Relaxed crystal structures

Pt5AlI2 (I4/mmm), relaxed in r2SCAN+D4:
{"group": "I4/mmm", "cell": {"a": 3.996, "c": 20.238}, "sites": [["Al", "2a", 0, 0, 0], ["Pt", "2b", 0, 0, 0.5], ["Pt", "8g", 0, 0.5, 0.0896], ["I", "4e", 0, 0, 0.3141]]}

Pt2Al3O6H (P-3m1), relaxed in r2SCAN+D4:
{"group": "P-3m1", "cell": {"a": 2.823, "c": 16.307}, "sites": [["Pt", "2d", "1/3", "2/3", 0.1835], ["Al", "1a", 0, 0, 0], ["Al", "2d", "1/3", "2/3", 0.6331], ["O", "2c", 0, 0, 0.4264], ["O", "2d", "1/3", "2/3", 0.0586], ["O", "2d", "1/3", "2/3", 0.3085], ["H", "1b", 0, 0, 0.5]]}

Pt2Al2GeO5(OH) (P3m1), relaxed in r2SCAN+D4:
{"group": "P3m1", "cell": {"a": 2.892, "c": 16.72}, "sites": [["O", "1a", 0, 0, 0.0789], ["Ge", "1b", "1/3", "2/3", 0.1421], ["O", "1c", "2/3", "1/3", 0.2054], ["Pt", "1c", "2/3", "1/3", 0.3308], ["O", "1c", "2/3", "1/3", 0.4525], ["Al", "1a", 0, 0, 0.508], ["O", "1b", "1/3", "2/3", 0.5643], ["Pt", "1b", "1/3", "2/3", 0.6851], ["O", "1b", "1/3", "2/3", 0.8114], ["Al", "1c", "2/3", "1/3", 0.8599], ["O", "1a", 0, 0, 0.9231], ["H", "1a", 0, 0, 0.9833]]}

Pt2Rh3O6 (P-3m1), relaxed in r2SCAN+D4:
{"group": "P-3m1", "cell": {"a": 3.008, "c": 16.355}, "sites": [["Rh", "1a", 0, 0, 0], ["O", "2d", "1/3", "2/3", 0.0636], ["Pt", "2d", "1/3", "2/3", 0.1854], ["O", "2d", "1/3", "2/3", 0.307], ["Rh", "2c", 0, 0, 0.3719], ["O", "2d", "1/3", "2/3", 0.5705]]}

PtAg4H (R-3m), relaxed in r2SCAN+D4:
{"group": "R-3m", "cell": {"a": 2.817, "c": 78.772}, "sites": [["Ag", "6c", 0, 0, 0.3487], ["Ag", "6c", 0, 0, 0.046], ["Ag", "6c", 0, 0, 0.7433], ["Ag", "6c", 0, 0, 0.4404], ["Pt", "6c", 0, 0, 0.1379], ["H", "6c", 0, 0, 0.1574]]}

PtAu4H (R-3m), relaxed in r2SCAN+D4:
{"group": "R-3m", "cell": {"a": 2.867, "c": 75.942}, "sites": [["Au", "6c", 0, 0, 0.3493], ["Au", "6c", 0, 0, 0.0479], ["Au", "6c", 0, 0, 0.7464], ["Au", "6c", 0, 0, 0.4446], ["Pt", "6c", 0, 0, 0.1428], ["H", "6c", 0, 0, 0.8195]]}

PtAu4H (P-3m1), relaxed in r2SCAN+D4:
{"group": "P-3m1", "cell": {"a": 2.897, "c": 24.469}, "sites": [["Au", "2d", "1/3", "2/3", 0.0489], ["Au", "2c", 0, 0, 0.1467], ["Au", "2d", "1/3", "2/3", 0.7557], ["Au", "2d", "1/3", "2/3", 0.3412], ["Pt", "2c", 0, 0, 0.4381], ["H", "2d", "1/3", "2/3", 0.537]]}

PtAu3H2 (Cmcm), relaxed in r2SCAN+D4:
{"group": "Cmcm", "cell": {"a": 2.9, "b": 37.39, "c": 2.893}, "sites": [["Pt", "4c", 0, 0.0564, 0.25], ["Au", "4c", 0, 0.3875, 0.25], ["Au", "4c", 0, 0.1674, 0.25], ["Au", "4c", 0, 0.2776, 0.25], ["H", "4c", 0, 0.5319, 0.25], ["H", "4c", 0, 0.9683, 0.25]]}

PtAg2H2 (Cmcm), relaxed in r2SCAN+D4:
{"group": "Cmcm", "cell": {"a": 2.878, "b": 29.055, "c": 2.883}, "sites": [["Pt", "4c", 0, 0.0724, 0.25], ["Ag", "4c", 0, 0.3555, 0.25], ["Ag", "4c", 0, 0.2147, 0.25], ["H", "4c", 0, 0.5405, 0.25], ["H", "4c", 0, 0.9593, 0.25]]}

PtAg2H2 (Cmcm), relaxed in r2SCAN+rVV10:
{"group": "Cmcm", "cell": {"a": 2.874, "b": 28.969, "c": 2.879}, "sites": [["Pt", "4c", 0, 0.0724, 0.25], ["Ag", "4c", 0, 0.3555, 0.25], ["Ag", "4c", 0, 0.2147, 0.25], ["H", "4c", 0, 0.5401, 0.25], ["H", "4c", 0, 0.9597, 0.25]]}

Pt2Ag5H4 (Cmmm), relaxed in r2SCAN+D4:
{"group": "Cmmm", "cell": {"a": 2.881, "b": 33.096, "c": 2.887}, "sites": [["Ag", "2a", 0, 0, 0], ["Ag", "4j", 0, 0.4383, 0.5], ["Ag", "4i", 0, 0.1232, 0], ["Pt", "4j", 0, 0.3134, 0.5], ["H", "4j", 0, 0.2145, 0.5], ["H", "4i", 0, 0.2858, 0]]}

Pt2Ag5H4 (P4/mmm), relaxed in r2SCAN+D4:
{"group": "P4/mmm", "cell": {"a": 2.884, "c": 16.582}, "sites": [["Ag", "1a", 0, 0, 0], ["Ag", "2h", 0.5, 0.5, 0.1235], ["Ag", "2g", 0, 0, 0.2462], ["Pt", "2h", 0.5, 0.5, 0.3728], ["H", "4i", 0, 0.5, 0.4281]]}

Pt2Ag5H4 (I4/mmm), relaxed in r2SCAN+D4:
{"group": "I4/mmm", "cell": {"a": 4.189, "c": 31.502}, "sites": [["Ag", "4c", 0, 0.5, 0], ["Pt", "4e", 0, 0, 0.0611], ["Ag", "4e", 0, 0, 0.4401], ["Ag", "8g", 0, 0.5, 0.1205], ["Pt", "4e", 0, 0, 0.1869], ["Ag", "4e", 0, 0, 0.3194], ["H", "16m", 0.2268, 0.2268, 0.215]]}
